Relaxed crystal structures

YHfSi (I4/mmm), relaxed in r2SCAN:
{"group": "I4/mmm", "cell": {"a": 4.142, "c": 15.651}, "sites": [["Hf", "4c", 0, 0.5, 0], ["Y", "4e", 0, 0, 0.3226], ["Si", "4e", 0, 0, 0.1245]]}

ThHfSi (I4/mmm), relaxed in r2SCAN:
{"group": "I4/mmm", "cell": {"a": 4.168, "c": 16.27}, "sites": [["Hf", "4c", 0, 0.5, 0], ["Th", "4e", 0, 0, 0.3223], ["Si", "4e", 0, 0, 0.1191]]}

ThHfSb (I4/mmm), relaxed in r2SCAN:
{"group": "I4/mmm", "cell": {"a": 4.345, "c": 16.988}, "sites": [["Hf", "4c", 0, 0.5, 0], ["Th", "4e", 0, 0, 0.3233], ["Sb", "4e", 0, 0, 0.1237]]}

ThHfAs (I4/mmm), relaxed in r2SCAN:
{"group": "I4/mmm", "cell": {"a": 4.164, "c": 16.366}, "sites": [["Hf", "4c", 0, 0.5, 0], ["Th", "4e", 0, 0, 0.324], ["As", "4e", 0, 0, 0.1216]]}

Th2Hf2GeSb (I4mm), relaxed in r2SCAN:
{"group": "I4mm", "cell": {"a": 4.267, "c": 16.812}, "sites": [["Hf", "4b", 0, 0.5, 0], ["Th", "2a", 0, 0, 0.3328], ["Th", "2a", 0, 0, 0.6889], ["Sb", "2a", 0, 0, 0.1274], ["Ge", "2a", 0, 0, 0.8828]]}

ThHf2Sb (Cmcm), relaxed in r2SCAN:
{"group": "Cmcm", "cell": {"a": 4.359, "b": 21.795, "c": 4.361}, "sites": [["Hf", "4c", 0, 0.9504, 0.25], ["Hf", "4c", 0, 0.5505, 0.25], ["Sb", "4c", 0, 0.1514, 0.25], ["Th", "4c", 0, 0.3056, 0.25]]}

ThHf2Bi (Cmcm), relaxed in r2SCAN:
{"group": "Cmcm", "cell": {"a": 4.403, "b": 22.233, "c": 4.388}, "sites": [["Hf", "4c", 0, 0.9522, 0.25], ["Hf", "4c", 0, 0.5489, 0.25], ["Bi", "4c", 0, 0.151, 0.25], ["Th", "4c", 0, 0.3046, 0.25]]}
